Relaxed surfaces of WAlCo2 (Fm-3m)

Miller indices refer to the conventional cell with roughly a = 5.9 Å. A slab's termination, or an adsorbate's site, needn't be the most stable one. Unless it was free, the lattice is the bulk crystal's, which may come from another functional.

A (110) slab (5 Al, 10 Co and 5 W atoms, net moment 9.2 μB), relaxed in r2SCAN:
20
Lattice="4.1456 0 0 0 5.8628 0 0 0 23.0312" pbc="T T F"
Al 0 2.931 7.263
W 0 0 7.435
Co 2.073 1.384 7.541
Co 2.073 4.478 7.541
Co 0 1.473 9.437
W 2.073 2.931 9.372
Co 0 4.39 9.437
Al 2.073 0 9.499
W 0 0 11.516
Co 2.073 1.483 11.516
Al 0 2.931 11.516
Co 2.073 4.38 11.516
Al 2.073 0 13.532
Co 0 1.473 13.594
Co 0 4.39 13.594
W 2.073 2.931 13.659
Co 2.073 1.384 15.49
Co 2.073 4.478 15.49
W 0 0 15.596
Al 0 2.931 15.769

A (111) slab (8 Al, 16 Co and 8 W atoms, net moment 16.2 μB), relaxed in r2SCAN:
32
Lattice="4.1456 0 0 0 7.1804 0 0 0 28.2795" pbc="T T F"
Al 0 2.342 7.562
Co 0 4.7 8.417
Co 2.073 1.233 8.47
W 0 0.017 9.04
W 2.073 3.59 8.969
Co 2.073 5.996 9.827
Co 0 2.381 10.039
Al 2.073 1.188 10.796
Al 0 4.795 10.769
Co 0 0.007 11.58
Co 2.073 3.577 11.602
W 2.073 5.971 12.405
W 0 2.406 12.465
Co 2.073 1.191 13.296
Co 0 4.79 13.305
Al 0 7.171 14.127
Al 2.073 3.599 14.152
Co 0 2.399 14.983
Co 2.073 5.981 14.974
W 2.073 1.184 15.814
W 0 4.8 15.874
Co 0 0.013 16.678
Co 2.073 3.583 16.7
Al 0 2.402 17.484
Al 2.073 5.975 17.511
Co 2.073 1.209 18.24
Co 0 4.775 18.452
W 2.073 3.573 19.239
W 0 0 19.311
Co 0 2.358 19.809
Co 2.073 6.071 19.863
Al 2.073 1.249 20.718

A (331) slab (16 Al, 32 Co and 16 W atoms, net moment 26.8 μB), relaxed in r2SCAN:
64
Lattice="8.2912 0 0 2.0728 9.0351 0 0 0 25.5001" pbc="T T F"
Al 4.118 2.755 7.52
Co 2.077 1.318 7.937
Co 6.153 1.37 7.927
W 4.136 0.012 8.138
W 2.08 8.999 8.167
Co 8.287 7.639 8.494
Co 4.137 7.676 8.527
Al 2.076 6.153 8.598
Al 6.207 6.173 8.616
Co 4.147 4.732 9.153
Co 8.282 4.719 9.198
W 2.072 3.35 9.299
W 6.208 3.364 9.295
Co 8.28 1.92 9.624
Co 4.158 1.85 9.836
Al 2.062 0.484 10.133
Al 6.232 0.465 10.119
Co 2.065 8.069 10.407
Co 6.223 8.085 10.431
W 4.155 6.645 10.682
W 8.287 6.611 10.677
Co 6.205 5.244 11.094
Co 2.089 5.258 11.056
Al 4.15 3.806 11.411
Al 8.286 3.785 11.401
Co 2.08 2.399 11.713
Co 6.212 2.404 11.72
W 4.15 0.939 12.121
W 8.286 0.966 12.069
Co 4.143 8.556 12.421
Co 8.295 8.557 12.426
Al 2.069 7.138 12.745
Al 6.222 7.128 12.755
Co 4.148 5.71 13.079
Co 8.288 5.709 13.075
W 2.069 4.292 13.379
W 6.224 4.265 13.431
Co 4.139 2.831 13.787
Co 8.297 2.827 13.78
Al 2.068 1.425 14.089
Al 6.224 1.445 14.099
Co 2.086 9.022 14.406
Co 6.202 9.008 14.444
W 4.136 7.621 14.818
W 8.295 7.655 14.823
Co 2.068 6.18 15.069
Co 6.226 6.197 15.093
Al 4.156 4.747 15.367
Al 8.277 4.766 15.381
Co 2.06 3.381 15.664
Co 6.229 3.311 15.876
W 4.147 1.881 16.201
W 8.302 1.867 16.205
Co 2.072 0.499 16.347
Co 6.227 0.512 16.302
Al 2.084 8.093 16.884
Al 6.215 8.113 16.902
Co 4.154 6.59 16.973
Co 8.295 6.627 17.006
W 6.212 5.267 17.333
W 2.082 5.219 17.362
Co 4.141 3.913 17.563
Co 8.357 3.861 17.573
Al 2.101 2.476 17.98

A (211) slab (9 Al, 18 Co and 9 W atoms, net moment 18.9 μB), relaxed in r2SCAN:
36
Lattice="4.1456 0 0 0 10.1546 0 0 0 24.3138" pbc="T T F"
Al 2.073 5.137 7.433
W 2.073 0.026 7.519
Co 2.073 2.573 7.584
Co 2.073 7.632 7.601
Al 0 1.704 8.49
W 0 6.765 8.462
Co 0 9.352 8.531
Co 0 4.31 8.641
W 2.073 3.391 9.692
Co 2.073 0.828 9.796
Co 2.073 5.934 9.832
Al 2.073 8.46 9.798
Co 0 7.586 10.945
Co 0 2.521 10.955
Al 0 5.071 10.961
W 0 10.148 10.961
Al 2.073 1.692 12.157
Co 2.073 4.228 12.164
W 2.073 6.77 12.157
Co 2.073 9.311 12.15
Co 0 0.864 13.358
W 0 3.392 13.352
Co 0 5.953 13.368
Al 0 8.468 13.352
Co 2.073 2.557 14.518
Al 2.073 5.08 14.516
Co 2.073 7.606 14.482
W 2.073 10.148 14.622
Co 0 9.229 15.672
Al 0 1.681 15.824
Co 0 4.187 15.783
W 0 6.775 15.852
Co 2.073 0.812 16.73
Co 2.073 5.907 16.713
W 2.073 3.359 16.794
Al 2.073 8.402 16.881
